Relaxed structures from a DFT study of these cases:
- a 2-atom Au cluster on monolayer h-BN
- a single Au adatom on monolayer h-BN
- a 3-atom Au cluster on monolayer h-BN
- a 4-atom Au cluster on monolayer h-BN
- a 5-atom Au cluster on monolayer h-BN
- a 6-atom Au cluster on monolayer h-BN

They can include metastable forms and reference structures, such as a clean host or a free molecule. Learned potentials proposed many of the starting structures, and made any amorphous part.

A slab (Au5B25N25, net moment 1 μB), relaxed in r2SCAN+rVV10:
55
Lattice="12.4975 0 0 6.2488 10.8232 0 0 0 18.5" pbc="T T F"
B 12.499 4.33 1.925
B 14.996 4.33 1.93
N 3.751 5.049 1.919
N 11.246 5.05 1.915
N 13.747 5.051 1.857
B 11.251 6.494 1.929
B 13.748 6.494 1.857
B 16.244 6.493 1.939
N 12.497 7.217 1.861
N 14.998 7.217 1.868
B 12.498 8.658 1.944
B 14.997 8.659 1.949
B 5 -0.001 2.037
B 9.998 0 2.038
N 6.249 0.72 2.043
N 8.748 0.721 2.042
N 11.248 0.722 2.049
B 1.25 2.165 2.014
B 3.75 2.165 2.028
B 6.249 2.163 2.047
B 8.748 2.164 2.045
B 11.247 2.165 2.023
N 2.5 2.886 1.993
N 4.999 2.886 2.029
N 9.998 2.887 2.026
N 12.497 2.886 1.986
B 4.999 4.328 1.997
B 7.498 4.327 2.043
B 9.998 4.329 1.993
N 6.248 5.05 2.033
N 8.748 5.051 2.028
B 6.25 6.492 2.034
B 8.747 6.493 2.026
N 4.999 7.215 2.009
N 9.998 7.216 1.995
B 9.998 8.661 2.02
B 17.496 8.661 2.027
N 11.248 9.379 2.004
N 13.747 9.379 1.969
N 16.247 9.38 2.01
B 13.747 10.822 2.025
B 0 0.001 2.056
B 2.499 0.002 2.056
N 1.25 0.723 2.053
N 3.749 0.722 2.051
N 7.498 2.885 2.051
N 7.498 7.215 2.052
B 7.498 8.659 2.058
N 6.248 9.38 2.06
N 8.748 9.38 2.057
Au 15 4.425 5.034
Au 12.358 4.535 5.031
Au 16.352 6.685 4.982
Au 11.19 6.896 4.986
Au 13.775 6.877 5.126

A slab (Au5B25N25, net moment 1 μB), relaxed in r2SCAN+rVV10:
55
Lattice="12.4975 0 0 6.2488 10.8232 0 0 0 18.5" pbc="T T F"
B 3.75 6.496 1.917
N 4.999 7.215 1.871
N 14.995 7.215 1.895
B 4.999 8.658 1.898
B 14.998 8.659 1.909
N 6.25 9.38 1.949
N 16.247 9.381 1.873
B 0 -0.001 1.993
B 2.499 0 2.037
B 4.998 0.001 2.039
N 1.249 0.721 2.03
N 3.749 0.722 2.049
N 6.249 0.722 2.033
N 8.747 0.723 1.996
N 11.248 0.721 1.993
B 1.249 2.164 2.041
B 3.749 2.164 2.045
B 6.248 2.165 2.039
B 8.748 2.167 2.028
B 11.248 2.164 2.03
N 2.499 2.885 2.041
N 4.999 2.886 2.038
N 7.498 2.887 2.039
N 9.998 2.886 2.042
N 12.497 2.886 2.043
B 2.499 4.328 2.011
B 5 4.329 2.003
B 7.498 4.33 2.024
B 9.999 4.33 2.045
B 12.498 4.329 2.036
N 3.749 5.051 1.977
N 6.249 5.051 1.988
N 8.748 5.051 2.036
N 11.248 5.051 2.042
N 13.748 5.051 2.009
B 6.247 6.495 1.952
B 8.75 6.494 2.016
B 11.249 6.494 2.032
B 13.748 6.494 1.972
N 7.5 7.215 1.973
N 9.999 7.215 2.033
N 12.498 7.216 2.005
B 7.499 8.66 1.984
B 9.998 8.659 2.032
B 12.497 8.659 1.998
N 8.748 9.38 2.024
N 11.247 9.381 2.03
N 13.747 9.38 1.955
B 13.746 10.822 1.995
B 16.248 10.82 1.963
Au 3.955 6.23 5.041
Au 6.526 6.811 5.039
Au 15.609 10.691 5.022
Au 14.706 8.214 5.059
Au 17.378 8.806 5.146

A slab (Au5B25N25, net moment 1 μB), relaxed in r2SCAN+rVV10:
55
Lattice="12.4975 0 0 6.2488 10.8232 0 0 0 18.5" pbc="T T F"
B 4.999 0.004 1.95
B 7.498 0.002 1.942
N 13.748 5.049 1.95
B 13.752 6.49 1.906
N 12.499 7.213 1.87
N 14.999 7.214 1.913
B 12.498 8.661 1.894
B 14.996 8.656 1.938
N 11.246 9.383 1.91
N 13.748 9.382 1.874
B 0 0.001 2.046
B 2.499 0.004 2.017
B 9.997 0.002 2.018
N 1.249 0.722 2.03
N 3.749 0.723 1.988
N 6.249 0.722 1.954
N 8.748 0.721 1.992
N 11.247 0.722 2.04
B 1.25 2.165 2.014
B 3.749 2.166 2.001
B 6.248 2.164 1.998
B 8.747 2.164 2.021
B 11.248 2.165 2.03
N 2.499 2.887 2.001
N 4.999 2.886 2.006
N 7.498 2.886 2.022
N 9.998 2.885 2.032
N 12.498 2.886 2.01
B 2.501 4.329 1.983
B 4.998 4.329 2.02
B 7.496 4.327 2.047
B 9.998 4.326 2.033
B 12.5 4.327 1.982
N 11.248 5.048 1.989
N 3.75 5.051 1.994
N 6.249 5.051 2.046
B 3.749 6.493 1.983
B 11.26 6.486 1.984
N 4.999 7.215 2.03
B 5 8.657 2.038
B 9.998 8.673 2.011
N 8.747 9.383 2.03
N 16.247 9.379 2.005
N 8.748 5.05 2.058
B 6.246 6.492 2.057
B 8.738 6.487 2.077
N 7.498 7.216 2.076
N 9.999 7.215 2.075
B 7.498 8.66 2.062
N 6.249 9.38 2.059
Au 10.475 7.399 4.561
Au 12.951 8.271 4.766
Au 15.385 9.091 5.066
Au 11.437 7.745 6.953
Au 13.945 8.603 7.257

A slab (Au5B25N25, net moment 1 μB), relaxed in r2SCAN+rVV10:
55
Lattice="12.4975 0 0 6.2488 10.8232 0 0 0 18.5" pbc="T T F"
B 4.998 0 1.948
B 7.497 0.004 1.932
N 6.249 0.722 1.946
B 13.746 6.49 1.908
N 12.497 7.213 1.879
N 14.998 7.212 1.906
B 12.493 8.657 1.888
N 11.246 9.381 1.907
N 13.747 9.383 1.862
B 2.5 0.001 2.028
B 9.997 0.014 2.05
N 3.749 0.721 1.993
N 8.748 0.724 1.986
B 1.25 2.165 2.029
B 3.749 2.164 2.002
B 6.249 2.165 1.987
B 8.748 2.169 2.012
B 11.248 2.169 2.043
N 2.499 2.886 2.007
N 4.999 2.885 1.998
N 7.499 2.887 2.006
N 9.998 2.887 2.033
N 12.498 2.887 2.026
B 2.5 4.329 1.982
B 5 4.327 2.008
B 7.499 4.33 2.029
B 9.999 4.331 2.027
B 12.498 4.33 1.992
N 3.751 5.05 1.986
N 13.748 5.049 1.953
N 6.249 5.051 2.027
N 8.748 5.052 2.037
N 11.248 5.051 1.995
B 3.748 6.49 1.979
B 6.251 6.492 2.045
B 8.749 6.494 2.041
B 11.25 6.492 1.965
N 4.999 7.213 2.031
N 9.999 7.216 2.006
B 9.999 8.661 1.989
B 14.985 8.65 1.954
N 8.749 9.38 2.033
B 0.001 0.001 2.072
N 1.249 0.721 2.05
N 11.248 0.723 2.064
N 7.499 7.216 2.06
B 5.009 8.65 2.071
B 7.502 8.658 2.064
N 6.249 9.379 2.082
N 16.244 9.38 2.081
Au 15.701 9.227 4.555
Au 13.174 8.513 4.784
Au 10.738 7.717 5.106
Au 14.745 8.925 6.954
Au 12.211 8.156 7.286

A slab (Au5B25N25, net moment 1 μB), relaxed in PBEsol:
55
Lattice="12.5185 0 0 6.2592 10.8413 0 0 0 18.5311" pbc="T T F"
N 3.758 5.058 1.946
N 11.265 5.059 1.946
N 13.771 5.06 1.899
B 13.771 6.505 1.9
N 12.518 7.229 1.896
N 15.023 7.229 1.902
B 0 0.001 2.042
B 2.504 0.001 2.043
B 5.008 0 2.023
B 7.511 -0.001 2.009
B 10.014 0 2.023
N 1.252 0.723 2.041
N 3.756 0.723 2.036
N 6.259 0.722 2.024
N 8.763 0.723 2.024
N 11.267 0.723 2.035
B 1.252 2.168 2.018
B 3.756 2.168 2.022
B 6.259 2.167 2.029
B 8.763 2.168 2.029
B 11.266 2.168 2.02
N 2.504 2.89 2.004
N 5.008 2.89 2.019
N 7.511 2.89 2.032
N 10.014 2.891 2.018
N 12.518 2.89 2.001
B 5.007 4.336 2
B 7.511 4.335 2.031
B 10.015 4.336 1.999
B 12.52 4.338 1.965
B 15.021 4.338 1.967
N 6.26 5.059 2.026
N 8.762 5.059 2.023
B 6.261 6.503 2.032
B 8.762 6.503 2.029
B 11.269 6.505 1.969
B 16.271 6.504 1.976
N 5.009 7.228 2.022
N 7.511 7.228 2.045
N 10.014 7.228 2.016
B 7.511 8.674 2.048
B 10.015 8.676 2.024
B 12.519 8.673 1.957
B 15.022 8.673 1.96
B 17.526 8.676 2.027
N 6.26 9.396 2.048
N 8.763 9.396 2.047
N 11.267 9.396 2.003
N 13.771 9.396 1.969
N 16.274 9.396 2.005
Au 15.027 4.416 5.047
Au 12.398 4.497 5.045
Au 16.354 6.682 4.994
Au 11.21 6.839 5.008
Au 13.784 6.833 5.158

A slab (Au5B25N25, net moment 1 μB), relaxed in rev-vdW-DF2:
55
Lattice="12.5465 0 0 6.2732 10.8656 0 0 0 18.5725" pbc="T T F"
B 12.547 4.347 1.944
B 15.055 4.348 1.946
N 3.766 5.07 1.933
N 11.29 5.07 1.933
N 13.801 5.071 1.881
B 11.294 6.519 1.949
B 13.801 6.52 1.884
N 12.546 7.245 1.887
N 15.056 7.245 1.893
B 5.019 0 2.04
B 10.037 0 2.042
N 6.273 0.724 2.046
N 8.782 0.724 2.046
B 1.254 2.173 2.018
B 3.764 2.173 2.03
B 6.273 2.173 2.05
B 11.292 2.173 2.028
N 2.509 2.897 1.998
N 5.019 2.897 2.031
N 10.037 2.898 2.031
N 12.547 2.897 1.996
B 5.018 4.346 2.003
B 7.528 4.345 2.047
B 10.038 4.346 2.002
N 6.273 5.07 2.035
N 8.783 5.07 2.033
B 6.274 6.518 2.035
B 8.782 6.518 2.032
B 16.308 6.519 1.955
N 5.019 7.244 2.014
N 10.037 7.244 2.007
B 10.038 8.694 2.026
B 12.547 8.692 1.959
B 15.056 8.692 1.963
B 17.565 8.694 2.031
N 11.292 9.417 2.011
N 13.801 9.416 1.98
N 16.31 9.417 2.015
B 13.801 10.864 2.029
B 0 0.001 2.058
B 2.509 0.001 2.057
N 1.255 0.725 2.054
N 3.764 0.724 2.051
N 11.292 0.724 2.051
B 8.783 2.173 2.05
N 7.528 2.897 2.054
N 7.528 7.244 2.053
B 7.528 8.693 2.06
N 6.273 9.417 2.061
N 8.783 9.417 2.059
Au 15.067 4.416 5.111
Au 12.401 4.507 5.112
Au 16.419 6.717 5.087
Au 11.205 6.893 5.099
Au 13.814 6.879 5.195

A slab (Au5B25N25, net moment 1 μB), relaxed in PBEsol:
55
Lattice="12.5185 0 0 6.2592 10.8413 0 0 0 18.5311" pbc="T T F"
N 6.26 0.725 1.948
N 13.771 5.058 1.949
B 13.776 6.501 1.935
N 12.521 7.223 1.927
N 15.024 7.227 1.938
N 13.773 9.399 1.919
B 0 0.001 2.031
B 2.503 0.004 2.01
B 5.008 0.005 1.958
B 7.512 0.003 1.955
B 10.014 0.003 2.019
N 1.251 0.723 2.01
N 3.755 0.724 1.976
N 8.763 0.725 1.986
N 11.267 0.723 2.024
B 1.252 2.168 1.99
B 3.756 2.169 1.976
B 6.259 2.169 1.976
B 8.762 2.169 2.004
B 11.267 2.168 2.012
N 2.504 2.89 1.974
N 5.007 2.891 1.978
N 7.511 2.891 1.998
N 10.015 2.892 2.018
N 12.519 2.89 1.992
B 2.505 4.335 1.965
B 5.006 4.336 1.994
B 7.507 4.334 2.03
B 10.015 4.334 2.035
B 12.522 4.333 1.982
N 3.755 5.059 1.974
N 6.258 5.059 2.024
N 11.268 5.055 2.012
B 3.755 6.504 1.981
B 6.254 6.503 2.044
B 11.282 6.494 2.046
N 5.007 7.227 2.021
B 5.008 8.671 2.037
B 12.521 8.675 1.971
B 15.022 8.671 1.979
N 6.259 9.396 2.049
N 8.76 9.399 2.044
N 11.266 9.4 1.955
N 16.275 9.396 2.022
N 8.761 5.057 2.059
B 8.747 6.495 2.101
N 7.508 7.227 2.077
N 10.013 7.227 2.138
B 7.509 8.675 2.063
B 10.015 8.693 2.064
Au 10.49 7.438 4.465
Au 12.921 8.393 4.763
Au 15.347 9.181 5.133
Au 11.372 7.772 6.882
Au 13.858 8.638 7.268

A slab (Au5B25N25, net moment 1 μB), relaxed in rev-vdW-DF2:
55
Lattice="12.5465 0 0 6.2732 10.8656 0 0 0 18.5725" pbc="T T F"
B 7.529 0.003 1.948
B 13.806 6.516 1.916
N 12.547 7.24 1.886
N 15.057 7.243 1.92
B 12.548 8.694 1.912
B 15.056 8.691 1.946
N 11.291 9.42 1.924
N 13.803 9.419 1.885
B 2.509 0.003 2.024
B 5.019 0.004 1.958
B 10.036 0.003 2.021
N 1.255 0.725 2.036
N 3.763 0.725 1.996
N 6.274 0.725 1.961
N 8.782 0.726 1.996
N 11.292 0.725 2.044
B 1.255 2.173 2.021
B 3.764 2.174 2.008
B 6.273 2.173 2.005
B 8.782 2.174 2.026
B 11.292 2.173 2.036
N 2.51 2.897 2.008
N 5.019 2.898 2.013
N 7.527 2.897 2.028
N 10.037 2.899 2.039
N 12.547 2.897 2.018
B 2.51 4.345 1.99
B 5.017 4.346 2.027
B 10.038 4.345 2.041
B 12.55 4.343 1.99
N 3.763 5.07 2
N 11.294 5.068 2
N 13.802 5.07 1.958
B 3.763 6.518 1.988
B 11.303 6.511 2
N 5.017 7.243 2.033
B 5.019 8.691 2.041
B 10.039 8.708 2.026
N 8.781 9.418 2.039
N 16.311 9.418 2.01
B 0 0.001 2.051
B 7.525 4.344 2.054
N 6.272 5.07 2.052
N 8.781 5.069 2.065
B 6.269 6.517 2.061
B 8.771 6.513 2.087
N 7.526 7.243 2.082
N 10.038 7.244 2.09
B 7.526 8.693 2.068
N 6.273 9.416 2.064
Au 10.506 7.428 4.598
Au 12.992 8.331 4.823
Au 15.453 9.145 5.138
Au 11.46 7.78 7.024
Au 13.989 8.648 7.341

A slab (Au6B25N25), relaxed in r2SCAN+rVV10:
56
Lattice="12.4975 0 0 6.2488 10.8232 0 0 0 18.5" pbc="T T F"
B 2.5 0 1.904
B 4.998 0 1.903
N 3.749 0.722 1.874
B 9.998 8.66 1.904
N 8.748 9.38 1.875
N 11.248 9.38 1.874
B 0 0.001 1.997
B 7.498 0.001 1.994
B 9.998 0.001 2.038
N 1.249 0.722 1.958
N 6.249 0.722 1.956
N 8.748 0.721 2.032
N 11.248 0.722 2.034
B 1.248 2.164 1.996
B 3.749 2.161 1.964
B 6.25 2.164 1.995
B 8.748 2.164 2.04
B 11.248 2.165 2.041
N 2.499 2.887 1.992
N 5 2.887 1.991
N 7.498 2.886 2.032
N 9.998 2.886 2.05
N 12.497 2.886 2.033
B 2.499 4.329 2.03
B 5 4.329 2.03
B 7.499 4.329 2.037
B 9.998 4.329 2.04
B 12.496 4.329 2.038
N 3.749 5.05 2.05
N 6.249 5.051 2.04
N 8.748 5.051 2.032
N 11.247 5.051 2.033
N 13.747 5.051 2.041
B 6.25 6.494 2.03
B 8.75 6.493 1.995
B 11.247 6.493 1.995
B 13.747 6.494 2.03
N 4.999 7.215 2.05
N 7.499 7.215 1.99
N 9.998 7.215 1.957
N 12.498 7.215 1.99
N 14.997 7.215 2.05
B 4.999 8.659 2.031
B 7.502 8.66 1.964
B 12.495 8.66 1.962
B 14.997 8.659 2.03
N 6.248 9.381 1.992
N 13.748 9.38 1.989
N 16.247 9.38 2.042
B 3.749 6.494 2.056
Au 3.732 2.269 5.032
Au 7.422 8.581 5.035
Au 12.608 8.621 5.034
Au 2.37 0.06 5.139
Au 5.127 0.081 5.138
Au 10.016 8.506 5.139

A slab (Au6B25N25), relaxed in r2SCAN+rVV10:
56
Lattice="12.4975 0 0 6.2488 10.8232 0 0 0 18.5" pbc="T T F"
B 11.248 6.495 1.903
N 9.998 7.215 1.874
N 12.498 7.215 1.874
B 9.999 8.658 1.904
B 12.497 8.658 1.904
N 11.248 9.381 1.874
B 0 0 2.042
B 2.498 -0.001 1.995
B 7.499 -0.001 1.997
B 9.998 0 2.042
N 1.25 0.721 2.034
N 3.748 0.723 1.989
N 6.249 0.722 1.993
N 8.748 0.721 2.034
B 1.249 2.164 2.039
B 3.748 2.165 2.029
B 6.249 2.163 2.031
B 8.749 2.164 2.038
B 11.248 2.164 2.042
N 2.499 2.886 2.041
N 4.999 2.886 2.048
N 7.498 2.886 2.04
N 9.998 2.886 2.033
N 12.498 2.886 2.034
B 2.498 4.329 2.031
B 7.499 4.328 2.027
B 9.999 4.329 1.994
B 12.497 4.329 1.996
N 8.748 5.05 1.987
N 3.749 5.051 2.048
N 6.249 5.051 2.048
N 11.248 5.05 1.955
N 13.747 5.051 1.992
B 3.75 6.494 2.028
B 6.25 6.495 2.03
B 8.751 6.496 1.962
B 13.744 6.495 1.963
N 4.999 7.215 2.041
N 7.498 7.216 1.992
N 14.998 7.216 1.989
B 4.999 8.659 2.039
B 7.499 8.659 1.997
B 14.997 8.66 1.995
N 6.249 9.38 2.034
N 8.748 9.38 1.957
N 13.748 9.38 1.957
N 16.247 9.38 2.034
B 11.248 10.82 1.964
N 11.248 0.722 2.052
B 4.999 4.329 2.054
Au 4.773 0.095 5.031
Au 8.773 6.245 5.032
Au 13.944 6.633 5.032
Au 11.366 6.345 5.141
Au 9.812 8.621 5.141
Au 12.56 8.83 5.142

A slab (Au6B25N25), relaxed in r2SCAN+rVV10:
56
Lattice="12.4975 0 0 6.2488 10.8232 0 0 0 18.5" pbc="T T F"
B 8.749 6.492 1.843
N 7.495 7.215 1.806
N 10.002 7.217 1.816
B 7.496 4.327 1.923
N 8.747 5.047 1.874
N 6.248 5.05 1.919
B 6.247 6.492 1.903
B 7.508 8.654 1.922
B 10.001 8.662 1.861
N 8.75 9.383 1.87
N 11.249 9.381 1.921
B 2.502 0 1.973
B 5 0.001 1.966
B 7.498 0 2.023
N 1.251 0.722 2.05
N 3.749 0.722 1.98
N 6.249 0.722 1.996
B 3.75 2.164 2.017
B 6.248 2.164 1.993
B 8.745 2.163 2.03
N 4.999 2.886 1.996
N 7.498 2.886 1.98
N 9.997 2.885 2.05
B 4.999 4.329 1.984
B 9.986 4.325 2.009
N 3.749 5.05 2.019
B 3.748 6.492 2.021
B 11.248 6.506 1.968
B 13.747 6.495 2.046
N 4.998 7.214 1.979
N 12.499 7.217 1.989
N 14.997 7.215 2.047
B 12.498 8.661 1.974
B 14.995 8.658 2.05
B 17.489 8.651 2.048
N 13.747 9.38 2.02
B 9.997 0 2.085
B 12.5 0.008 2.085
N 8.749 0.721 2.054
N 11.248 0.722 2.107
B 1.253 2.165 2.082
B 11.246 2.166 2.098
N 2.5 2.886 2.058
N 12.498 2.886 2.11
B 2.502 4.329 2.059
B 12.505 4.326 2.099
N 11.245 5.054 2.078
N 13.748 5.051 2.077
N 6.251 9.377 2.069
N 16.246 9.379 2.074
Au 10.741 5.439 4.618
Au 8.713 7.107 4.644
Au 6.762 8.867 4.623
Au 9.826 6.195 6.924
Au 7.651 8.069 6.926
Au 8.731 7.121 9.079

A slab (Au6B25N25), relaxed in r2SCAN+rVV10:
56
Lattice="12.4975 0 0 6.2488 10.8232 0 0 0 18.5" pbc="T T F"
N 8.744 0.723 1.816
N 11.252 0.721 1.805
B 16.246 10.821 1.841
B 8.745 2.168 1.862
B 11.238 2.16 1.926
N 7.497 2.887 1.92
N 9.996 2.889 1.875
B 5.001 8.657 1.922
N 6.25 9.379 1.918
N 16.247 9.376 1.872
B 6.251 10.821 1.903
B 4.999 0.002 2.043
B 7.498 0.013 1.966
N 1.251 0.72 1.98
N 3.75 0.721 2.046
N 6.247 0.723 1.986
B 3.752 2.164 2.049
B 6.248 2.167 1.972
N 4.999 2.886 2.017
B 5 4.329 2.022
B 7.498 4.33 1.965
B 9.996 4.329 1.977
N 6.248 5.051 1.994
N 8.748 5.051 1.982
B 3.752 6.493 2.028
B 6.249 6.494 1.992
B 8.747 6.494 2.017
N 4.999 7.215 1.979
N 7.499 7.215 1.995
N 14.998 7.215 2.048
B 7.499 8.658 1.982
B 15.009 8.654 2.007
N 8.749 9.379 2.017
B 8.75 10.821 2.02
B 1.258 2.157 2.052
N 2.5 2.885 2.076
N 12.495 2.883 2.076
B 2.501 4.329 2.087
B 12.495 4.338 2.091
N 3.749 5.05 2.053
N 11.246 5.051 2.055
N 13.747 5.051 2.111
B 11.245 6.494 2.082
B 13.749 6.495 2.099
N 9.998 7.215 2.057
N 12.498 7.216 2.11
B 9.996 8.658 2.057
B 12.49 8.656 2.099
N 11.248 9.38 2.075
N 13.75 9.383 2.077
Au 10.054 0.597 4.642
Au 11.996 2.368 4.624
Au 14.26 9.771 4.618
Au 11.106 1.572 6.926
Au 15.177 10.528 6.922
Au 10.017 0.641 9.079

A slab (Au6B25N25), relaxed in PBEsol:
56
Lattice="12.5185 0 0 6.2592 10.8413 0 0 0 18.5311" pbc="T T F"
B 2.505 -0.001 1.926
B 5.006 -0.001 1.925
N 3.755 0.723 1.896
B 10.015 8.674 1.925
N 8.762 9.395 1.896
N 11.267 9.395 1.896
B 0 0.001 2
B 7.512 0.002 1.998
B 10.015 0.001 2.032
N 1.251 0.723 1.967
N 6.26 0.723 1.966
N 8.763 0.723 2.027
N 11.267 0.723 2.029
B 1.25 2.168 2
B 3.756 2.165 1.984
B 6.261 2.168 1.999
B 8.764 2.169 2.032
B 11.266 2.168 2.033
N 2.503 2.892 2
N 5.009 2.892 1.999
N 7.511 2.891 2.027
N 10.015 2.891 2.041
N 12.518 2.891 2.028
B 2.503 4.337 2.029
B 5.008 4.337 2.029
B 7.512 4.336 2.031
B 10.015 4.336 2.033
B 12.518 4.336 2.031
N 3.755 5.06 2.045
N 6.259 5.059 2.036
N 8.763 5.059 2.027
N 11.267 5.059 2.028
N 13.77 5.059 2.037
B 3.755 6.505 2.049
B 6.259 6.504 2.029
B 8.764 6.504 1.999
B 11.266 6.504 1.999
B 13.77 6.504 2.029
N 5.007 7.228 2.045
N 7.51 7.226 1.999
N 10.015 7.226 1.966
N 12.519 7.226 1.999
N 15.022 7.228 2.045
B 5.007 8.674 2.029
B 7.514 8.675 1.984
B 12.516 8.674 1.983
B 15.023 8.674 2.028
N 6.258 9.396 2
N 13.772 9.397 1.997
N 16.274 9.396 2.037
Au 3.737 2.255 5.042
Au 7.448 8.607 5.045
Au 12.611 8.644 5.045
Au 2.383 0.056 5.17
Au 5.124 0.076 5.169
Au 10.03 8.533 5.17

A slab (Au6B25N25), relaxed in rev-vdW-DF2:
56
Lattice="12.5465 0 0 6.2732 10.8656 0 0 0 18.5725" pbc="T T F"
B 2.51 -0.001 1.918
B 5.018 -0.001 1.917
N 3.764 0.725 1.889
B 10.037 8.693 1.917
N 8.782 9.416 1.89
N 11.292 9.416 1.889
B 0 0.001 2.004
B 7.528 0.002 2.002
B 10.037 0.001 2.044
N 1.254 0.725 1.967
N 6.274 0.724 1.966
N 8.783 0.725 2.038
N 11.292 0.724 2.039
B 1.254 2.173 2.003
B 3.764 2.17 1.977
B 6.275 2.172 2.002
B 8.783 2.174 2.046
B 11.292 2.173 2.047
N 2.509 2.898 2.001
N 5.02 2.898 2
N 7.528 2.897 2.038
N 12.546 2.897 2.039
B 2.509 4.346 2.036
B 5.019 4.346 2.036
B 7.529 4.346 2.043
B 10.037 4.346 2.046
B 12.546 4.346 2.044
N 6.273 5.07 2.046
N 8.783 5.07 2.038
N 11.292 5.07 2.039
N 13.801 5.071 2.046
B 6.273 6.518 2.035
B 8.783 6.518 2.002
B 11.291 6.518 2.002
B 13.801 6.519 2.035
N 7.527 7.242 2
N 10.037 7.242 1.966
N 12.546 7.242 1.999
B 5.018 8.693 2.036
B 7.53 8.694 1.977
B 12.544 8.694 1.976
B 15.056 8.694 2.035
N 6.272 9.417 2.001
N 13.802 9.418 1.998
N 16.31 9.417 2.047
N 10.037 2.898 2.056
N 3.764 5.071 2.054
B 3.764 6.52 2.059
N 5.019 7.244 2.054
N 15.056 7.244 2.054
Au 3.746 2.297 5.109
Au 7.433 8.608 5.112
Au 12.671 8.645 5.112
Au 2.372 0.065 5.213
Au 5.152 0.085 5.212
Au 10.052 8.533 5.213

A slab (Au6B25N25), relaxed in PBEsol:
56
Lattice="12.5185 0 0 6.2592 10.8413 0 0 0 18.5311" pbc="T T F"
N 7.505 7.226 1.844
B 5.009 0.001 1.942
B 7.508 4.334 1.924
N 6.257 5.058 1.906
N 8.761 5.055 1.912
B 6.255 6.501 1.911
B 8.763 6.505 1.915
N 10.02 7.231 1.859
B 10.019 8.678 1.88
N 8.767 9.4 1.897
N 11.27 9.398 1.911
B 2.507 0.001 1.974
B 7.511 0 1.999
N 3.756 0.724 1.958
N 6.26 0.723 1.964
N 8.763 0.722 2.039
B 3.757 2.168 1.988
B 6.259 2.168 1.963
B 8.76 2.167 2.024
N 2.504 2.891 2.034
N 5.007 2.89 1.961
N 7.511 2.89 1.964
B 2.506 4.335 2.037
B 5.007 4.335 1.955
N 3.755 5.058 1.989
B 3.753 6.502 2.004
B 11.267 6.521 2.017
B 13.771 6.506 2.043
N 5.005 7.225 1.98
N 12.521 7.23 2.002
N 15.022 7.227 2.031
B 7.524 8.667 1.985
B 12.52 8.677 1.966
B 15.019 8.672 2.035
N 13.771 9.397 1.998
B 10.013 0 2.083
B 12.52 0.011 2.11
N 1.254 0.723 2.054
N 11.266 0.723 2.114
B 1.255 2.169 2.073
B 11.265 2.169 2.107
N 10.013 2.889 2.067
N 12.519 2.89 2.115
B 10 4.331 2.056
B 12.529 4.332 2.119
N 11.266 5.061 2.128
N 13.772 5.06 2.073
B 17.515 8.664 2.071
N 6.259 9.394 2.117
N 16.272 9.395 2.072
Au 10.775 5.443 4.528
Au 6.816 8.881 4.514
Au 8.68 7.023 4.569
Au 9.925 6.284 6.824
Au 7.774 8.166 6.812
Au 8.938 7.339 8.964

A slab (Au6B25N25), relaxed in rev-vdW-DF2:
56
Lattice="12.5465 0 0 6.2732 10.8656 0 0 0 18.5725" pbc="T T F"
N 7.525 7.243 1.845
B 7.526 4.344 1.94
N 6.272 5.07 1.935
N 8.782 5.067 1.904
B 6.271 6.517 1.923
B 8.783 6.518 1.879
N 10.041 7.246 1.853
B 7.536 8.689 1.944
B 10.04 8.697 1.887
N 8.784 9.419 1.894
N 11.293 9.418 1.939
B 2.511 0 1.979
B 5.019 0.001 1.976
B 7.527 0 2.027
N 1.256 0.725 2.046
N 3.764 0.725 1.987
N 6.274 0.724 2.002
B 3.765 2.173 2.019
B 6.273 2.173 2
B 8.78 2.172 2.034
N 5.019 2.897 2.001
N 7.528 2.897 1.99
B 5.018 4.345 1.99
B 10.026 4.342 2.026
N 3.764 5.07 2.019
B 3.763 6.518 2.023
B 11.292 6.531 1.991
B 13.801 6.521 2.048
N 5.018 7.242 1.989
N 12.548 7.246 2.002
N 15.056 7.243 2.046
B 12.547 8.695 1.986
B 15.054 8.692 2.049
B 17.559 8.686 2.05
N 13.801 9.417 2.023
B 10.036 0 2.079
B 12.548 0.007 2.08
N 8.783 0.724 2.053
N 11.292 0.725 2.098
B 1.257 2.173 2.074
B 11.291 2.174 2.093
N 2.51 2.897 2.053
N 10.036 2.897 2.054
N 12.547 2.897 2.103
B 2.511 4.346 2.055
B 12.554 4.343 2.101
N 11.29 5.073 2.093
N 13.802 5.071 2.075
N 6.275 9.415 2.068
N 16.31 9.416 2.069
Au 10.815 5.46 4.68
Au 8.756 7.126 4.72
Au 6.817 8.925 4.732
Au 9.965 6.28 7.013
Au 7.794 8.169 7.045
Au 8.949 7.273 9.21
